Relaxed surfaces of TiCu4S4 (P-43m)

Miller indices refer to the conventional cell with roughly a = 5.3 Å. A slab's termination, or an adsorbate's site, needn't be the most stable one. Unless it was free, the lattice is the bulk crystal's, which may come from another functional.

A (100) slab (12 Cu, 12 S and 3 Ti atoms), relaxed in r2SCAN+rVV10 with the first 11 atoms held:
27
Lattice="5.3435 0 0 0 5.3435 0 0 0 30.7306" pbc="T T F"
Cu 0 0 12.694
Cu 2.672 2.672 12.694
S 4.015 1.328 14.037
S 1.328 4.015 14.037
Ti 0 0 15.365
Cu 2.672 0 15.365
Cu 0 2.672 15.365
S 1.328 1.328 16.694
S 4.015 4.015 16.694
Cu 0 0 18.037
Cu 2.672 2.672 18.037
S 4.065 1.278 8.609
S 1.278 4.065 8.609
Cu 2.672 2.672 9.695
Cu 2.672 0 9.948
Cu 0 2.672 9.948
Ti 0 0 9.966
S 1.321 1.321 11.352
S 4.023 4.023 11.352
S 4.006 1.337 19.391
S 1.337 4.006 19.391
Ti 0 0 20.685
Cu 2.672 0 20.754
Cu 0 2.672 20.754
S 1.329 1.329 22.073
S 4.015 4.015 22.073
Cu 0 0 23.18

A (110) slab (12 Cu, 12 S and 3 Ti atoms), relaxed in r2SCAN+rVV10:
27
Lattice="5.3435 0 0 0 7.5569 0 0 0 26.0353" pbc="T T F"
S 1.315 3.968 7.314
Cu 0.13 5.75 7.65
S 3.942 1.91 9.122
Ti 5.313 3.723 9.142
Cu 2.628 3.805 9.188
S 3.966 5.688 9.235
Cu 3.287 0.072 10.223
Cu 5.203 1.833 11.075
S 1.254 3.703 11.069
Cu 5.294 5.598 11.134
S 1.243 7.517 11.152
S 3.952 1.865 13.018
Cu 2.544 3.727 13.018
S 3.959 5.603 13.018
Cu 2.628 7.514 13.018
Ti 5.263 7.521 13.018
Cu 5.294 5.598 14.901
S 1.243 7.517 14.883
Cu 5.203 1.833 14.961
S 1.254 3.703 14.966
Cu 3.287 0.072 15.813
Cu 2.628 3.805 16.847
S 3.966 5.688 16.8
S 3.942 1.91 16.913
Ti 5.313 3.723 16.894
Cu 0.13 5.75 18.385
S 1.315 3.968 18.721

A (111) slab (16 Cu, 16 S and 4 Ti atoms), relaxed in r2SCAN+rVV10 with the first 18 atoms held:
36
Lattice="7.5569 0 0 3.7784 6.5445 0 0 0 25.4978" pbc="T T F"
Cu 0 0 10.435
Cu 3.778 0 10.435
Cu 1.889 3.272 10.435
Cu 5.668 3.272 10.435
S 1.9 1.097 11.211
S 5.657 1.097 11.211
S 3.778 4.351 11.211
S 7.557 4.363 11.194
Ti 3.778 2.181 11.978
Cu 1.889 1.091 13.52
Cu 5.668 1.091 13.52
Cu 3.778 4.363 13.52
Cu 7.557 4.363 13.52
S 3.778 2.181 14.279
S 7.557 2.169 14.296
S 5.657 5.46 14.296
S 9.457 5.46 14.296
Ti 0 0 15.063
Cu 7.557 2.101 7.788
Cu 5.598 5.494 7.788
Cu 9.516 5.494 7.788
S 0 0 8.077
S 5.676 3.277 8.075
S 9.438 3.277 8.075
S 7.557 6.535 8.075
Cu 3.778 2.181 8.676
Ti 7.557 4.363 8.889
Cu 3.778 2.181 16.631
Cu 7.557 2.2 16.618
Cu 5.684 5.444 16.618
Cu 9.43 5.444 16.618
S 0 0 17.325
S 5.712 3.298 17.451
S 9.402 3.298 17.451
S 7.557 6.494 17.451
Ti 7.557 4.363 18.153

A (100) slab (16 Cu, 16 S and 4 Ti atoms), relaxed in r2SCAN+rVV10 with the first 12 atoms held:
36
Lattice="5.3435 0 0 0 5.3435 0 0 0 36.0741" pbc="T T F"
Ti 0 0 15.365
Cu 2.672 0 15.365
Cu 0 2.672 15.365
S 1.328 1.328 16.694
S 4.015 4.015 16.694
Cu 0 0 18.037
Cu 2.672 2.672 18.037
S 4.015 1.328 19.38
S 1.328 4.015 19.38
Ti 0 0 20.709
Cu 2.672 0 20.709
Cu 0 2.672 20.709
S 4.065 1.279 8.614
S 1.279 4.065 8.614
Cu 2.672 2.672 9.701
Ti 0 0 9.969
Cu 2.672 0 9.953
Cu 0 2.672 9.953
S 1.32 1.32 11.357
S 4.024 4.024 11.357
Cu 0 0 12.704
Cu 2.672 2.672 12.696
S 4.015 1.329 14.036
S 1.329 4.015 14.036
S 1.328 1.328 22.038
S 4.016 4.016 22.038
Cu 0 0 23.38
Cu 2.672 2.672 23.381
S 4.006 1.337 24.735
S 1.337 4.006 24.735
Ti 0 0 26.028
Cu 2.672 0 26.098
Cu 0 2.672 26.098
S 1.329 1.329 27.417
S 4.015 4.015 27.417
Cu 0 0 28.523
